Relaxed surfaces of InRh3Al2 (P4/mmm)

Miller indices refer to the conventional cell with roughly a = 3.0 Å, c = 9.2 Å. A slab's termination, or an adsorbate's site, needn't be the most stable one. Unless it was free, the lattice is the bulk crystal's, which may come from another functional.

A (001) slab (4 Al, 2 In and 6 Rh atoms), relaxed in RPBE:
12
Lattice="4.2695 0 0 0 4.2695 0 0 0 24.2143" pbc="T T F"
In 0 0 7.432
Rh 2.135 0 9.147
Rh 0 2.135 9.147
Al 2.135 2.135 10.497
Al 0 0 10.605
Rh 2.135 0 12.107
Rh 0 2.135 12.107
Al 2.135 2.135 13.609
Al 0 0 13.717
Rh 2.135 0 15.067
Rh 0 2.135 15.067
In 2.135 2.135 16.783

A (001) slab with CO added as an adsorbate (8 Al, 1 C, 4 In, 1 O and 12 Rh atoms), relaxed in RPBE with the first 14 atoms held:
26
Lattice="4.2695 4.2695 0 -4.2695 4.2695 0 0 0 24.2143" pbc="T T F"
In 0 0 6.182
In 0 4.27 6.182
Rh 0 2.135 7.897
Rh -2.135 4.27 7.897
Rh 2.135 4.27 7.897
Rh 0 6.404 7.897
Al -2.135 2.135 9.247
Al 2.135 2.135 9.247
Al 0 0 9.355
Al 0 4.27 9.355
Rh 0 2.135 10.857
Rh -2.135 4.27 10.857
Rh 2.135 4.27 10.857
Rh 0 6.404 10.857
Al -2.111 2.123 12.346
Al 2.111 2.123 12.346
Al 0 0.046 12.431
Al 0 4.265 12.431
Rh 0 6.433 13.706
Rh -2.159 4.253 13.803
Rh 2.159 4.253 13.803
Rh 0 2.247 14.083
In -1.801 6.243 15.587
In 1.801 6.244 15.587
C 0.001 3 15.804
O 0 3.432 16.907

A (001) slab with CO added as an adsorbate (8 Al, 1 C, 4 In, 1 O and 12 Rh atoms), relaxed in RPBE with the first 14 atoms held:
26
Lattice="4.2695 4.2695 0 -4.2695 4.2695 0 0 0 24.2143" pbc="T T F"
In 0 0 6.182
In 0 4.27 6.182
Rh 0 2.135 7.897
Rh -2.135 4.27 7.897
Rh 2.135 4.27 7.897
Rh 0 6.404 7.897
Al -2.135 2.135 9.247
Al 2.135 2.135 9.247
Al 0 0 9.355
Al 0 4.27 9.355
Rh 0 2.135 10.857
Rh -2.135 4.27 10.857
Rh 2.135 4.27 10.857
Rh 0 6.404 10.857
Al 0 0 12.328
Al -2.135 2.135 12.361
Al 2.135 2.135 12.361
Al 0 4.269 12.437
Rh 0 2.081 13.874
Rh -2.188 4.269 13.874
Rh 2.186 4.269 13.873
Rh 0 6.457 13.873
C -4.268 4.269 14.745
In 2.134 2.135 15.669
In 2.134 6.402 15.669
O 0 8.538 15.993

A (001) slab (8 Al, 4 In and 12 Rh atoms), relaxed in RPBE with the first 14 atoms held:
24
Lattice="4.2695 4.2695 0 -4.2695 4.2695 0 0 0 24.2143" pbc="T T F"
In 0 0 6.182
In 0 4.27 6.182
Rh 0 2.135 7.897
Rh -2.135 4.27 7.897
Rh 2.135 4.27 7.897
Rh 0 6.404 7.897
Al -2.135 2.135 9.247
Al 2.135 2.135 9.247
Al 0 0 9.355
Al 0 4.27 9.355
Rh 0 2.135 10.857
Rh -2.135 4.27 10.857
Rh 2.135 4.27 10.857
Rh 0 6.404 10.857
Al -2.134 6.404 12.363
Al 2.135 6.403 12.363
Al 0 4.27 12.471
Al 4.269 4.269 12.471
Rh 0 2.134 13.816
Rh -2.135 4.268 13.815
Rh 2.135 4.268 13.815
Rh 0 6.403 13.814
In -2.132 2.134 15.534
In 2.132 2.133 15.534
